Relaxed structures: TiAl(101) on Al-ended Ti3AlC2(0001) (312 MAX structure)

The metal film is strained to fit the substrate, and the learned potential PET-MAD placed it. DFT then relaxed the substrate's upper half and the film's two nearest planes, with the rest of the film rigid.

The substrate's slab alone (20 Al, 40 C and 60 Ti atoms), relaxed in r2SCAN+rVV10:
120
Lattice="-4.5959 2.6534 0 -7.6598 -13.2672 0 0 0 36.645" pbc="T T F"
Ti -7.66 -11.498 5.5
Ti -9.192 -8.845 5.5
Ti -6.128 -8.845 5.5
Ti -7.66 -6.191 5.5
Ti -4.596 -6.191 5.5
Ti -6.128 -3.538 5.5
Ti -3.064 -3.538 5.5
Ti -4.596 -0.884 5.5
Ti -1.532 -0.884 5.5
Ti -3.064 1.769 5.5
C -10.723 -9.729 6.523
C -7.66 -9.729 6.523
C -9.191 -7.076 6.523
C -6.128 -7.076 6.523
C -7.66 -4.423 6.523
C -4.596 -4.422 6.523
C -6.128 -1.769 6.523
C -3.064 -1.769 6.523
C -4.596 0.884 6.523
C -1.532 0.884 6.523
Ti -9.192 -10.614 7.852
Ti -6.128 -10.614 7.852
Ti -7.66 -7.961 7.852
Ti -4.596 -7.961 7.852
Ti -6.128 -5.307 7.852
Ti -3.064 -5.307 7.852
Ti -4.596 -2.654 7.852
Ti -1.532 -2.654 7.852
Ti -3.064 0 7.852
Ti 0 0 7.852
C -7.66 -11.499 9.13
C -9.192 -8.845 9.13
C -6.128 -8.845 9.13
C -7.66 -6.192 9.13
C -4.596 -6.192 9.13
C -6.128 -3.538 9.13
C -3.064 -3.538 9.13
C -4.596 -0.885 9.13
C -1.532 -0.885 9.13
C -3.064 1.769 9.13
Ti -10.724 -9.73 10.205
Ti -7.66 -9.73 10.205
Ti -9.192 -7.076 10.205
Ti -6.128 -7.076 10.205
Ti -7.66 -4.423 10.205
Ti -4.596 -4.423 10.205
Ti -6.128 -1.769 10.205
Ti -3.064 -1.769 10.205
Ti -4.596 0.884 10.205
Ti -1.532 0.884 10.205
Al -9.192 -10.614 12.492
Al -6.128 -10.614 12.492
Al -7.66 -7.96 12.492
Al -4.596 -7.96 12.492
Al -6.128 -5.307 12.492
Al -3.064 -5.307 12.492
Al -4.596 -2.653 12.492
Al -1.532 -2.653 12.492
Al -3.064 0 12.492
Al 0 0 12.492
Ti -10.724 -9.729 14.775
Ti -7.66 -9.729 14.775
Ti -9.192 -7.076 14.775
Ti -6.128 -7.076 14.775
Ti -7.66 -4.423 14.775
Ti -4.596 -4.423 14.775
Ti -6.128 -1.769 14.775
Ti -3.064 -1.769 14.775
Ti -4.596 0.884 14.775
Ti -1.532 0.884 14.775
C -7.66 -11.498 15.848
C -9.192 -8.845 15.848
C -6.128 -8.845 15.848
C -7.66 -6.191 15.848
C -4.596 -6.191 15.848
C -6.128 -3.538 15.848
C -3.064 -3.538 15.848
C -4.596 -0.884 15.848
C -1.532 -0.884 15.848
C -3.064 1.769 15.848
Ti -9.192 -10.614 17.145
Ti -6.128 -10.614 17.145
Ti -7.66 -7.96 17.145
Ti -4.596 -7.96 17.145
Ti -6.128 -5.307 17.145
Ti -3.064 -5.307 17.145
Ti -4.596 -2.653 17.145
Ti -1.532 -2.653 17.145
Ti -3.064 0 17.145
Ti 0 0 17.145
C -10.724 -9.729 18.424
C -7.66 -9.729 18.424
C -9.192 -7.076 18.424
C -6.128 -7.076 18.424
C -7.66 -4.422 18.424
C -4.596 -4.422 18.424
C -6.128 -1.769 18.424
C -3.064 -1.769 18.424
C -4.596 0.884 18.424
C -1.532 0.884 18.424
Ti -7.66 -11.498 19.513
Ti -9.192 -8.845 19.513
Ti -6.128 -8.845 19.513
Ti -7.66 -6.191 19.513
Ti -4.596 -6.191 19.513
Ti -6.128 -3.538 19.513
Ti -3.064 -3.538 19.513
Ti -4.596 -0.884 19.513
Ti -1.532 -0.884 19.513
Ti -3.064 1.769 19.513
Al -9.192 -10.614 21.748
Al -6.128 -10.614 21.748
Al -7.66 -7.96 21.748
Al -4.596 -7.96 21.748
Al -6.128 -5.307 21.748
Al -3.064 -5.307 21.748
Al -4.596 -2.653 21.748
Al -1.532 -2.653 21.748
Al -3.064 0 21.748
Al 0 0 21.748

The strained film alone (24 Al and 24 Ti atoms), relaxed in r2SCAN+rVV10:
48
Lattice="-4.5959 2.6534 0 -7.6598 -13.2672 0 0 0 36.645" pbc="T T F"
Al -6.133 -9.169 23.832
Al -8.431 -7.842 23.832
Al -3.579 -4.746 23.832
Al -5.877 -3.419 23.832
Al -1.026 -0.324 23.832
Al -3.324 1.003 23.832
Ti -8.552 -10.705 23.982
Ti -10.85 -9.378 23.982
Ti -5.998 -6.283 23.982
Ti -8.296 -4.956 23.982
Ti -3.445 -1.86 23.982
Ti -5.743 -0.534 23.982
Al -6.917 -10.527 26.242
Al -9.215 -9.2 26.242
Al -4.364 -6.105 26.242
Al -6.662 -4.778 26.242
Al -1.81 -1.682 26.242
Al -4.108 -0.356 26.242
Ti -9.345 -12.079 26.27
Ti -11.643 -10.752 26.27
Ti -6.792 -7.657 26.27
Ti -9.09 -6.33 26.27
Ti -4.238 -3.234 26.27
Ti -6.536 -1.907 26.27
Al -7.728 -11.932 28.578
Al -10.026 -10.605 28.578
Ti -7.6 -9.057 28.578
Ti -9.898 -7.731 28.578
Al -5.175 -7.509 28.578
Al -7.473 -6.183 28.578
Ti -5.047 -4.635 28.578
Ti -7.345 -3.308 28.578
Al -2.622 -3.087 28.578
Al -4.92 -1.76 28.578
Ti -2.494 -0.212 28.578
Ti -4.792 1.114 28.578
Ti -8.427 -10.488 30.886
Ti -10.725 -9.162 30.886
Al -6.001 -8.941 30.886
Al -8.299 -7.614 30.886
Ti -5.873 -6.066 30.886
Ti -8.171 -4.739 30.886
Al -3.448 -4.518 30.886
Al -5.746 -3.191 30.886
Ti -3.32 -1.644 30.886
Ti -5.618 -0.317 30.886
Al -0.895 -0.096 30.886
Al -3.192 1.231 30.886
